Relaxed structures from a DFT study of the asymmetric 61.9° grain boundary (1 -5 5)/(-7 -1 1) (Σ17) in CsCl-type RhAl

They can include metastable forms and reference structures, such as a clean host or a free molecule. Learned potentials proposed many of the starting structures, and made any amorphous part.

A form of the boundary (158 Al and 158 Rh atoms), relaxed in r2SCAN:
316
Lattice="8.4246 0 -0.0003 2.1061 15.0409 -0.0031 0.0167 0.9013 33.9902" pbc="T T T"
Rh 2.106 0 0
Rh 8.423 15.034 0
Al 4.212 1.488 0.215
Al 8.425 1.488 0.215
Rh 2.106 2.964 0.419
Rh 6.318 2.964 0.419
Al 4.212 4.436 0.631
Al 8.425 4.436 0.631
Rh 2.106 5.903 0.835
Rh 6.318 5.903 0.835
Al 4.212 7.374 1.048
Al 8.425 7.374 1.048
Rh 2.107 8.841 1.248
Rh 6.319 8.841 1.248
Al 4.213 10.308 1.467
Al 8.425 10.307 1.467
Rh 2.106 11.778 1.66
Rh 6.319 11.778 1.66
Al 4.213 13.251 1.863
Al 8.425 13.251 1.863
Rh 2.106 14.742 2.059
Rh 6.318 14.742 2.059
Al 2.106 1.196 2.291
Al 6.319 1.196 2.291
Rh 4.213 2.677 2.489
Rh 8.425 2.677 2.489
Al 2.107 4.155 2.747
Al 6.319 4.155 2.747
Rh 4.213 5.613 2.918
Rh 8.426 5.613 2.918
Al 2.107 7.072 3.154
Al 6.319 7.072 3.154
Rh 4.213 8.54 3.33
Rh 8.426 8.54 3.33
Al 2.107 9.991 3.577
Al 6.319 9.991 3.577
Rh 4.213 11.477 3.746
Rh 8.425 11.477 3.746
Al 2.107 12.943 3.937
Al 6.319 12.943 3.937
Rh 4.212 14.433 4.116
Rh 8.425 14.433 4.116
Al 4.213 0.899 4.326
Al 8.425 0.899 4.326
Rh 2.107 2.385 4.546
Rh 6.32 2.385 4.545
Al 4.213 3.907 4.856
Al 8.426 3.907 4.856
Rh 2.108 5.32 5.024
Rh 6.32 5.32 5.024
Al 4.214 6.756 5.263
Al 8.426 6.755 5.263
Rh 2.108 8.235 5.407
Rh 6.32 8.235 5.407
Al 4.214 9.669 5.684
Al 8.426 9.669 5.684
Rh 2.108 11.192 5.815
Rh 6.32 11.192 5.816
Al 4.213 12.662 6.061
Al 8.426 12.662 6.061
Rh 2.107 14.144 6.164
Rh 6.319 14.144 6.164
Al 2.107 0.584 6.35
Al 6.319 0.584 6.35
Rh 4.213 2.1 6.537
Rh 8.426 2.1 6.537
Al 2.107 3.678 7.005
Al 6.32 3.677 7.004
Rh 4.214 5.065 7.214
Rh 8.425 5.065 7.215
Rh 4.214 7.81 7.513
Rh 8.426 7.81 7.514
Al 2.109 9.32 7.708
Al 6.321 9.32 7.708
Rh 4.216 10.906 7.876
Rh 8.428 10.906 7.876
Al 2.109 12.429 8.118
Al 6.321 12.429 8.118
Al 4.213 0.363 8.328
Al 8.426 0.364 8.328
Rh 4.214 13.884 8.323
Rh 8.427 13.884 8.324
Rh 2.107 1.694 8.534
Rh 6.319 1.694 8.535
Al 2.109 6.52 8.63
Al 6.322 6.52 8.633
Al 4.215 3.128 8.856
Al 8.427 3.127 8.856
Al 4.217 8.92 9.636
Al 8.431 8.92 9.636
Rh 2.109 4.209 9.83
Rh 6.322 4.209 9.831
Rh 2.111 10.66 9.773
Rh 6.324 10.66 9.773
Rh 4.217 6.298 10.269
Rh 8.43 6.298 10.269
Al 4.22 12.282 10.256
Al 8.431 12.282 10.256
Al 2.117 14.418 10.739
Al 6.332 14.419 10.74
Al 2.114 1.657 10.973
Al 6.326 1.657 10.973
Rh 2.112 8.224 11.007
Rh 6.324 8.224 11.005
Al 4.218 3.844 11.403
Al 8.431 3.844 11.403
Rh 4.218 10.246 11.636
Rh 8.43 10.246 11.636
Al 2.112 5.848 11.761
Al 6.324 5.849 11.761
Rh 2.114 12.262 11.969
Rh 6.326 12.262 11.969
Rh 4.222 14.311 12.13
Rh 8.435 14.31 12.132
Al 4.219 7.827 12.354
Al 8.43 7.827 12.354
Rh 4.221 1.338 12.502
Rh 8.433 1.338 12.501
Rh 2.113 3.429 12.857
Rh 6.326 3.43 12.857
Al 2.112 9.901 12.912
Al 6.325 9.901 12.912
Rh 4.219 5.487 13.328
Rh 8.431 5.487 13.328
Al 4.22 12.024 13.361
Al 8.433 12.023 13.361
Al 2.115 14.058 13.669
Al 6.327 14.058 13.669
Rh 2.113 7.518 13.86
Rh 6.325 7.518 13.86
Al 2.114 1.038 13.967
Al 6.326 1.039 13.968
Al 4.22 3.09 14.349
Al 8.432 3.09 14.348
Rh 4.22 9.596 14.406
Rh 8.432 9.596 14.406
Al 2.113 5.158 14.788
Al 6.326 5.158 14.788
Rh 2.114 11.674 14.844
Rh 6.326 11.674 14.843
Rh 4.22 13.741 15.193
Rh 8.432 13.741 15.193
Al 4.219 7.235 15.291
Al 8.432 7.235 15.291
Rh 4.22 0.748 15.517
Rh 8.432 0.748 15.517
Rh 2.113 2.809 15.839
Rh 6.326 2.809 15.839
Al 2.114 9.301 15.797
Al 6.326 9.301 15.797
Rh 4.22 4.865 16.253
Rh 8.432 4.864 16.253
Al 4.22 11.376 16.262
Al 8.432 11.376 16.262
Rh 2.114 6.931 16.734
Rh 6.326 6.931 16.734
Al 2.114 13.438 16.653
Al 6.327 13.438 16.653
Al 4.22 15.488 16.995
Al 8.432 15.488 16.992
Al 4.22 2.497 17.337
Al 8.432 2.497 17.337
Rh 4.22 9.005 17.257
Rh 8.433 9.005 17.257
Al 2.114 4.559 17.729
Al 6.326 4.559 17.729
Rh 2.114 11.071 17.738
Rh 6.327 11.071 17.738
Al 4.22 6.634 18.194
Al 8.433 6.634 18.194
Rh 4.22 13.126 18.152
Rh 8.433 13.126 18.152
Rh 2.114 15.187 18.474
Rh 6.326 15.187 18.474
Al 2.114 8.7 18.699
Al 6.327 8.7 18.699
Rh 2.114 2.195 18.798
Rh 6.326 2.195 18.798
Rh 4.22 4.261 19.147
Rh 8.432 4.261 19.147
Al 4.221 10.777 19.203
Al 8.433 10.777 19.202
Rh 2.114 6.339 19.584
Rh 6.326 6.339 19.584
Al 2.114 12.845 19.642
Al 6.327 12.845 19.642
Al 4.22 14.897 20.023
Al 8.432 14.897 20.023
Rh 4.221 8.418 20.13
Rh 8.433 8.418 20.13
Al 4.219 1.878 20.322
Al 8.431 1.878 20.322
Al 2.114 3.912 20.629
Al 6.326 3.912 20.63
Rh 2.115 10.448 20.662
Rh 6.327 10.448 20.662
Al 4.221 6.034 21.079
Al 8.434 6.034 21.078
Rh 4.22 12.506 21.133
Rh 8.433 12.506 21.133
Rh 2.113 14.598 21.489
Rh 6.326 14.598 21.489
Al 2.116 8.108 21.637
Al 6.327 8.108 21.637
Rh 2.111 1.625 21.858
Rh 6.324 1.625 21.86
Rh 4.22 3.673 22.022
Rh 8.432 3.674 22.022
Al 4.222 10.087 22.23
Al 8.434 10.087 22.229
Rh 2.116 5.69 22.354
Rh 6.328 5.69 22.354
Al 2.115 12.091 22.587
Al 6.328 12.091 22.587
Rh 4.222 7.711 22.985
Rh 8.434 7.711 22.984
Al 4.22 14.279 23.017
Al 8.432 14.279 23.018
Al 4.214 1.516 23.25
Al 8.429 1.518 23.251
Al 2.115 3.654 23.735
Al 6.327 3.653 23.735
Rh 2.116 9.637 23.721
Rh 6.329 9.637 23.722
Rh 4.223 5.275 24.218
Rh 8.435 5.275 24.218
Rh 4.224 11.727 24.159
Rh 8.437 11.726 24.16
Al 2.115 7.015 24.354
Al 6.329 7.015 24.354
Al 2.119 12.808 25.134
Al 6.331 12.807 25.135
Al 4.225 9.415 25.357
Al 8.437 9.416 25.36
Rh 4.227 14.241 25.456
Rh 8.439 14.241 25.456
Rh 2.12 2.052 25.667
Rh 6.332 2.052 25.667
Al 2.121 15.572 25.662
Al 6.333 15.572 25.662
Al 4.225 3.506 25.872
Al 8.438 3.507 25.872
Rh 2.118 5.029 26.115
Rh 6.331 5.029 26.115
Al 4.225 6.615 26.282
Al 8.437 6.615 26.283
Rh 2.12 8.125 26.477
Rh 6.332 8.125 26.477
Rh 2.121 10.871 26.776
Rh 6.333 10.87 26.777
Al 4.227 12.259 26.987
Al 8.439 12.258 26.986
Rh 2.12 13.835 27.454
Rh 6.333 13.835 27.453
Al 4.227 15.351 27.64
Al 8.439 15.351 27.64
Rh 4.227 1.792 27.827
Rh 8.44 1.792 27.827
Al 2.12 3.273 27.929
Al 6.333 3.273 27.929
Rh 4.226 4.743 28.175
Rh 8.438 4.743 28.175
Al 2.12 6.267 28.306
Al 6.332 6.267 28.306
Rh 4.226 7.7 28.583
Rh 8.439 7.7 28.583
Al 2.12 9.18 28.727
Al 6.332 9.18 28.728
Rh 4.226 10.615 28.966
Rh 8.439 10.615 28.966
Al 2.121 12.028 29.134
Al 6.333 12.029 29.134
Rh 4.227 13.55 29.445
Rh 8.439 13.55 29.445
Al 2.121 15.036 29.665
Al 6.333 15.036 29.665
Rh 2.122 1.503 29.874
Rh 6.334 1.503 29.874
Al 4.227 2.992 30.054
Al 8.439 2.992 30.054
Rh 2.121 4.459 30.244
Rh 6.333 4.459 30.244
Al 4.227 5.944 30.414
Al 8.439 5.944 30.414
Rh 2.121 7.396 30.66
Rh 6.333 7.396 30.66
Al 4.227 8.863 30.836
Al 8.439 8.863 30.836
Rh 2.121 10.322 31.073
Rh 6.333 10.323 31.073
Al 4.227 11.78 31.243
Al 8.439 11.78 31.243
Rh 2.121 13.258 31.502
Rh 6.333 13.258 31.502
Al 4.227 14.74 31.699
Al 8.44 14.739 31.699
Rh 4.228 1.194 31.931
Rh 8.44 1.194 31.931
Al 2.121 2.684 32.127
Al 6.334 2.684 32.127
Rh 4.227 4.158 32.33
Rh 8.44 4.158 32.33
Al 2.121 5.628 32.523
Al 6.334 5.628 32.523
Rh 4.227 7.095 32.742
Rh 8.44 7.095 32.742
Al 2.121 8.562 32.943
Al 6.334 8.562 32.943
Rh 4.228 10.033 33.155
Rh 8.44 10.033 33.155
Al 2.121 11.499 33.359
Al 6.334 11.499 33.359
Rh 4.228 12.972 33.571
Rh 8.44 12.972 33.571
Al 2.122 14.447 33.775
Al 6.334 14.447 33.775

A form of the boundary (154 Al and 154 Rh atoms), relaxed in r2SCAN:
308
Lattice="8.4246 0 0.0003 2.1061 15.0409 0.0137 4.2063 -5.4476 33.1248" pbc="T T T"
Al 2.105 0 0.001
Rh 4.212 1.478 0.165
Rh 8.425 1.475 0.169
Al 2.105 2.959 0.36
Al 6.32 2.958 0.358
Rh 4.212 4.439 0.559
Rh 8.424 4.438 0.55
Al 2.106 5.909 0.812
Al 6.318 5.909 0.809
Rh 4.211 7.381 1.045
Rh 8.426 7.381 1.042
Al 2.106 8.843 1.3
Al 6.319 8.837 1.291
Rh 4.219 10.306 1.522
Rh 8.418 10.306 1.521
Al 2.106 11.782 1.74
Al 6.318 11.777 1.725
Rh 4.206 13.262 1.906
Rh 8.431 13.262 1.906
Al 4.212 -0.296 2.09
Al 8.425 -0.302 2.102
Rh 2.107 1.181 2.25
Rh 6.317 1.18 2.249
Al 8.424 2.646 2.413
Al 4.212 2.652 2.413
Rh 2.106 4.139 2.612
Rh 6.318 4.137 2.609
Al 4.212 5.627 2.882
Al 8.425 5.633 2.874
Rh 2.106 7.086 3.142
Rh 6.318 7.082 3.132
Al 4.208 8.551 3.438
Al 8.428 8.552 3.436
Rh 2.106 10.009 3.611
Rh 6.319 9.995 3.619
Al 4.208 11.464 3.836
Al 8.429 11.464 3.835
Rh 6.318 12.977 3.956
Rh 10.531 12.97 4.004
Al 2.098 -0.579 4.197
Al 6.326 -0.579 4.196
Rh 4.212 0.917 4.31
Rh 8.425 0.915 4.314
Al 2.107 2.409 4.579
Al 6.317 2.408 4.575
Rh 4.212 3.817 4.63
Rh 8.425 3.828 4.614
Al 2.106 5.238 4.969
Al 6.318 5.23 4.959
Rh 4.214 6.743 5.205
Rh 8.421 6.746 5.204
Al 2.106 8.199 5.601
Al 6.318 8.189 5.613
Rh 4.241 9.674 5.759
Rh 8.396 9.675 5.759
Al 6.318 11.158 5.866
Al 10.531 11.194 5.973
Rh 4.192 12.667 6.055
Rh 8.445 12.667 6.054
Al 4.212 -0.815 6.209
Al 8.425 -0.863 6.342
Rh 2.099 0.666 6.359
Rh 6.324 0.665 6.356
Al 8.422 2.219 6.528
Al 4.216 2.184 6.585
Al 4.208 4.815 6.865
Al 8.424 4.82 6.866
Rh 2.105 6.23 7.201
Rh 6.318 6.232 7.178
Al 4.167 7.727 7.819
Al 8.467 7.728 7.818
Rh 10.531 9.468 7.78
Rh 6.318 12.319 7.96
Al 2.339 -1.05 8.181
Al 6.086 -1.051 8.18
Al 3.867 11.295 8.264
Al 8.769 11.294 8.261
Rh 4.214 0.646 8.398
Rh 8.423 0.743 8.378
Rh 2.082 3.245 8.434
Rh 6.34 3.225 8.444
Al 6.316 9.719 8.411
Rh 4.226 5.394 9.136
Rh 8.41 5.404 9.138
Al 8.424 -1.385 9.47
Rh 6.316 7.42 9.565
Rh 10.53 7.36 9.646
Al 2.103 1.023 9.708
Al 6.32 1.017 9.716
Rh 4.182 9.381 9.841
Rh 8.451 9.381 9.841
Al 4.211 2.932 9.873
Al 8.424 2.949 9.908
Rh 10.528 11.389 10.243
Al 6.317 4.96 10.388
Al 10.53 4.962 10.385
Rh 6.316 11.414 10.403
Rh 2.131 -1.51 10.691
Rh 6.291 -1.512 10.691
Al 4.217 7.077 10.962
Al 8.417 7.081 10.962
Rh 4.21 0.572 11.195
Rh 8.425 0.565 11.195
Al 6.316 9.137 11.33
Al 10.529 9.112 11.338
Rh 6.322 2.658 11.557
Rh 10.526 2.662 11.554
Al 4.213 11.167 11.692
Al 8.419 11.166 11.693
Rh 4.213 4.678 11.978
Rh 8.421 4.685 11.981
Al 8.423 -1.852 12.131
Al 4.21 -1.816 12.142
Rh 6.316 6.749 12.433
Rh 10.529 6.738 12.459
Al 2.112 0.24 12.558
Al 6.31 0.239 12.558
Rh 4.214 8.818 12.835
Rh 8.419 8.819 12.835
Al 4.211 2.319 12.969
Al 8.423 2.334 12.987
Rh 10.529 10.862 13.233
Rh 6.316 10.859 13.274
Al 6.316 4.397 13.412
Al 10.53 4.394 13.414
Rh 2.104 -2.118 13.645
Rh 6.316 -2.118 13.644
Al 4.21 6.439 13.848
Al 8.422 6.442 13.85
Rh 4.21 -0.051 14.073
Rh 8.423 -0.051 14.05
Al 6.316 8.507 14.275
Al 10.529 8.505 14.27
Rh 6.314 2.018 14.469
Rh 10.531 2.02 14.468
Al 4.211 10.575 14.686
Al 8.422 10.576 14.686
Rh 4.212 4.077 14.891
Rh 8.421 4.08 14.896
Al 4.21 -2.409 15.096
Al 8.422 -2.409 15.087
Rh 6.316 6.143 15.331
Rh 10.529 6.141 15.338
Al 6.319 -0.349 15.501
Al 10.526 -0.349 15.501
Rh 4.21 8.208 15.746
Rh 8.423 8.208 15.745
Al 4.21 1.715 15.923
Al 8.422 1.712 15.917
Rh 6.316 10.269 16.17
Rh 10.528 10.27 16.154
Al 6.316 3.778 16.347
Al 10.528 3.779 16.349
Rh 6.316 -2.709 16.565
Rh 10.528 -2.709 16.565
Al 4.21 5.844 16.78
Al 8.422 5.846 16.783
Rh 4.21 -0.647 16.976
Rh 8.422 -0.646 16.959
Al 6.316 7.911 17.212
Al 10.528 7.908 17.207
Rh 6.316 1.415 17.384
Rh 10.528 1.416 17.384
Al 4.212 9.972 17.628
Al 8.42 9.972 17.629
Rh 4.21 3.483 17.792
Rh 8.422 3.48 17.799
Al 6.316 12.032 18.043
Al 10.528 12.032 18.034
Rh 6.317 5.543 18.234
Rh 10.527 5.547 18.238
Al 6.316 -0.952 18.444
Al 10.528 -0.952 18.444
Rh 4.207 7.604 18.662
Rh 8.424 7.605 18.661
Al 4.209 1.118 18.859
Al 8.422 1.116 18.854
Rh 6.315 9.674 19.079
Rh 10.528 9.674 19.057
Al 6.316 3.182 19.28
Al 10.528 3.185 19.282
Rh 8.422 11.741 19.485
Rh 12.634 11.741 19.485
Al 4.208 5.229 19.715
Al 8.423 5.227 19.718
Rh 4.21 -1.239 19.896
Rh 8.422 -1.236 19.855
Al 6.315 7.29 20.143
Al 10.527 7.305 20.16
Rh 6.32 0.804 20.295
Rh 10.524 0.806 20.295
Al 8.429 9.384 20.572
Al 12.626 9.384 20.571
Rh 4.209 2.885 20.671
Rh 8.422 2.874 20.696
Al 10.528 11.44 20.987
Al 6.315 11.476 20.999
Rh 6.317 4.938 21.149
Rh 10.525 4.946 21.152
Al 6.319 -1.543 21.437
Al 10.525 -1.543 21.437
Rh 4.213 6.962 21.576
Rh 8.417 6.966 21.572
Al 4.209 0.511 21.792
Al 8.422 0.486 21.799
Rh 6.313 9.058 21.935
Rh 10.528 9.052 21.935
Al 6.322 2.542 22.167
Al 10.522 2.546 22.168
Rh 8.448 11.135 22.439
Rh 12.607 11.133 22.438
Rh 8.422 -1.79 22.726
Al 4.208 4.662 22.745
Al 8.421 4.664 22.742
Rh 4.21 -1.765 22.886
Al 6.314 6.674 23.221
Rh 6.287 0.242 23.289
Rh 10.556 0.243 23.289
Al 10.527 6.691 23.257
Al 8.418 8.606 23.414
Al 12.636 8.6 23.422
Rh 4.208 2.263 23.483
Rh 8.422 2.203 23.565
Al 6.314 11.008 23.66
Rh 6.329 4.22 23.991
Rh 10.512 4.23 23.994
Al 8.422 -0.096 24.719
Rh 8.398 6.398 24.686
Rh 12.656 6.378 24.695
Rh 10.525 8.977 24.731
Rh 6.315 8.88 24.752
Al 5.97 -1.671 24.869
Al 10.872 -1.672 24.866
Al 8.652 10.674 24.95
Al 12.399 10.674 24.949
Rh 8.42 -2.696 25.17
Rh 4.208 0.155 25.349
Al 6.271 1.895 25.312
Al 10.571 1.897 25.311
Rh 12.634 3.393 25.928
Rh 8.421 3.391 25.951
Al 6.314 4.803 26.264
Al 10.531 4.809 26.264
Al 10.522 7.439 26.544
Al 6.316 7.405 26.601
Rh 8.414 8.959 26.773
Rh 12.639 8.957 26.771
Al 6.313 10.487 26.787
Al 10.527 10.439 26.921
Rh 6.293 -3.044 27.075
Rh 10.546 -3.044 27.075
Al 4.208 -1.57 27.156
Al 8.42 -1.535 27.263
Rh 6.342 -0.052 27.37
Rh 10.497 -0.051 27.37
Al 8.421 1.434 27.517
Al 12.633 1.424 27.529
Rh 6.318 2.878 27.925
Rh 10.524 2.881 27.925
Al 8.42 4.393 28.171
Al 12.632 4.385 28.161
Rh 6.313 5.795 28.516
Rh 10.526 5.807 28.5
Al 8.421 7.215 28.554
Al 12.631 7.214 28.551
Rh 6.313 8.708 28.815
Rh 10.527 8.706 28.82
Al 8.412 10.203 28.934
Al 12.64 10.202 28.932
Rh 4.208 -3.347 29.125
Rh 8.42 -3.353 29.174
Al 6.309 -1.84 29.295
Al 10.531 -1.84 29.294
Rh 8.42 -0.372 29.51
Rh 12.632 -0.386 29.518
Al 6.31 1.072 29.693
Al 10.53 1.072 29.692
Rh 8.421 2.542 29.998
Rh 12.632 2.537 29.988
Al 10.526 3.996 30.247
Al 6.314 3.99 30.255
Rh 8.42 5.487 30.521
Rh 12.632 5.485 30.517
Al 6.314 6.977 30.717
Al 10.526 6.971 30.717
Rh 8.421 8.444 30.881
Rh 12.631 8.442 30.88
Al 6.313 9.925 31.028
Al 10.526 9.919 31.039
Rh 6.308 -3.639 31.223
Rh 10.532 -3.639 31.223
Al 8.42 -2.153 31.405
Al 12.632 -2.159 31.39
Rh 6.32 -0.683 31.609
Rh 10.519 -0.683 31.608
Al 8.419 0.787 31.838
Al 12.632 0.78 31.83
Rh 6.312 2.242 32.088
Rh 10.528 2.243 32.085
Al 8.42 3.714 32.32
Al 12.632 3.714 32.318
Rh 6.314 5.186 32.579
Rh 10.526 5.184 32.57
Al 8.419 6.666 32.771
Al 12.633 6.665 32.77
Rh 6.313 8.148 32.961
Rh 10.526 8.145 32.965
Al 10.527 -5.418 33.115
